Relaxed structures: amorphous Nb66Ta34 oxide

A learned potential made each cell by melting and quenching, and DFT then relaxed it at 0 K.

A cell of the glass, with its volume free (Nb19O70Ta9), relaxed in r2SCAN+rVV10:
98
Lattice="11.3895 0 0 0 11.3895 0 0 0 11.3895" pbc="T T T"
Nb 5.332 0.305 0.205
O 4.439 7.236 0.561
O 10.207 0.459 0.779
O 7.309 6.759 0.814
O 11.073 5.812 1.051
O 4.178 1.449 1.2
O 5.379 10.04 1.19
Ta 8.097 5.105 1.293
Nb 6.138 8.275 1.261
O 6.629 4.027 1.484
O 2.096 6.383 1.534
O 6.707 1.425 1.59
Nb 8.651 1.524 1.589
O 4.267 4.599 1.586
O 9.141 3.186 2.031
Nb 5.131 2.876 2.087
O 7.592 9.161 2.195
Ta 3.81 6.243 2.279
O 8.987 5.797 2.771
O 5.352 7.435 2.796
O 8.874 0.282 3.02
Nb 10.932 5.709 2.968
O 3.209 2.782 3.171
O 0.985 4.509 3.195
O 3.147 9.452 3.483
O 5.61 2.916 3.813
O 11.131 7.296 3.834
Nb 7.965 10.164 3.752
O 3.289 5.648 3.965
Nb 2.426 3.889 4.313
O 9.528 9.368 4.45
O 6.644 11.358 4.394
O 10.284 4.662 4.571
O 7.904 3.125 4.727
O 6.061 5.465 4.797
O 6.756 8.849 4.77
O 1.479 0.208 4.905
Nb 2.842 10.237 4.99
O 8.358 6.907 5.421
O 1.35 2.948 5.544
Ta 6.3 7.2 5.489
Ta 9.939 7.796 5.458
Ta 6.195 3.627 5.599
O 4.355 11.059 5.703
O 3.975 3.707 5.776
Nb 9.361 3.694 5.753
O 10.205 2.026 5.851
O 4.448 7.501 5.933
Nb 0.516 1.213 6.192
O 6.08 1.858 6.265
O 11.125 6.487 6.258
O 2.193 8.927 6.251
Ta 6.226 11.353 6.276
O 2.284 5.673 6.535
O 8.14 10.891 6.494
O 7.738 4.482 6.667
O 10.956 11.137 6.87
O 9.914 8.703 7.099
Nb 3.024 7.521 7.201
O 6.568 6.902 7.383
O 5.781 9.732 7.396
O 10.316 4.351 7.516
O 5.556 4.113 7.574
Nb 3.559 4.19 7.582
Nb 0.598 5.713 7.677
O 1.345 1.494 7.85
Ta 9.437 10.416 7.875
O 6.431 0.502 8.295
O 1.613 4.097 8.263
O 3.922 5.891 8.332
O 1.34 7.299 8.262
Nb 7.009 5.375 8.363
O 3.93 8.301 8.723
O 9.085 0.844 8.766
O 3.507 2.753 8.917
O 8.684 5.896 8.896
O 8.008 9.554 8.898
O 7.944 3.438 8.984
Nb 6.198 9.948 9.194
Ta 9.738 4.265 9.434
Nb 1.691 2.454 9.496
Ta 7.322 1.644 9.576
O 10.577 10.478 9.578
O 10.915 2.73 9.65
O 11.321 5.508 9.688
O 5.889 5.695 9.917
Nb 4.484 6.985 10.035
O 4.6 10.906 10.097
Nb 10.473 0.758 10.368
O 2.634 6.42 10.407
O 1.08 1.006 10.49
O 5.922 8.425 10.454
O 5.823 2.088 10.554
O 7.073 11.232 10.653
O 8.688 1.879 10.987
O 1.679 3.807 11.069
O 9.084 4.636 11.166
Nb 1.241 5.566 11.311

A cell of the glass, with its volume free (Nb19O70Ta9), relaxed in r2SCAN+rVV10:
98
Lattice="11.4041 0 0 0 11.4041 0 0 0 11.4041" pbc="T T T"
O 4.785 0.063 0.145
Ta 8.783 4.826 0.426
O 0.326 2.027 0.661
O 9.105 2.815 0.688
O 2.27 6.853 0.788
O 2.672 9.728 0.838
O 7.43 10.787 0.875
Nb 8.21 1.068 1.194
O 0.169 8.574 1.157
O 4.916 4.266 1.307
Nb 3.136 5.286 1.435
Nb 6.912 8.947 1.498
O 6.607 2.306 1.622
O 10.21 5.07 1.641
O 9.217 8.627 1.566
O 2.862 1.175 1.698
O 2.011 3.955 1.827
Ta 3.839 10.91 1.792
O 5.19 9.405 1.86
O 7.565 4.845 2.043
Nb 1.205 1.955 2.271
O 6.951 7.358 2.532
O 8.869 0.641 2.848
O 0.481 0.304 2.859
Ta 10.858 8.121 2.885
O 0.55 6.366 2.972
O 5.205 0.326 3.132
Nb 5.894 3.637 3.11
O 3.394 6.187 3.107
O 11.35 3.147 3.293
O 9.52 6.865 3.399
O 7.48 9.745 3.436
Ta 10.637 4.836 3.513
O 2.92 10.534 3.532
O 4.201 3.241 3.626
Ta 7.697 6.062 3.71
O 1.191 8.538 3.771
O 10.463 9.8 3.803
Nb 1.167 10.431 4.145
O 2.025 1.799 4.225
O 6.687 2.434 4.241
O 8.946 4.577 4.244
O 6.092 5.175 4.204
Nb 1.969 6.272 4.438
Nb 8.691 10.62 4.363
Nb 5.809 0.75 4.804
O 0.261 5.367 5.149
O 2.703 4.664 5.217
O 7.649 0.415 5.345
Nb 3.047 2.8 5.287
O 7.759 6.894 5.493
O 10.565 7.557 5.712
O 4.592 1.809 5.803
O 5.265 10.586 5.837
O 0.908 10.655 5.935
O 1.963 7.153 5.997
O 8.817 9.556 6.002
Ta 8.92 7.781 6.623
O 2.013 2.46 6.909
Nb 0.163 6.321 7.017
O 11.395 4.391 7.39
Nb 4.619 10.183 7.543
O 5.18 8.373 7.583
O 2.808 10.105 7.554
O 9.9 6.54 7.837
O 0.497 8.237 7.799
Nb 0.889 9.94 7.98
O 10.539 10.763 8.08
Nb 1.552 3.752 8.184
O 3.474 4.275 8.243
O 4.893 0.565 8.287
O 7.824 8.086 8.315
O 1.648 5.858 8.393
O 9.822 1.746 9.031
O 7.509 11.251 8.956
Ta 3.538 5.916 9.217
O 5.412 6.37 9.231
Nb 6.239 8.075 9.223
Nb 9.273 11.315 9.373
O 5.403 9.87 9.474
O 0.879 2.892 9.685
O 3.02 7.722 9.833
O 1.266 9.905 9.824
Nb 5.726 0.441 9.973
O 4.815 2.34 10.149
O 9.431 9.532 10.219
O 10.024 4.302 10.38
O 0.158 7.529 10.423
Ta 10.54 2.524 10.598
O 7.12 4.391 10.745
O 7.078 1.6 10.766
O 3.442 5.075 10.82
O 8.869 6.605 11.117
O 6.713 8.272 11.126
Ta 1.791 8.402 11.122
O 9.648 0.601 11.215
Nb 9.976 8.121 11.247
Nb 5.895 3.17 11.349
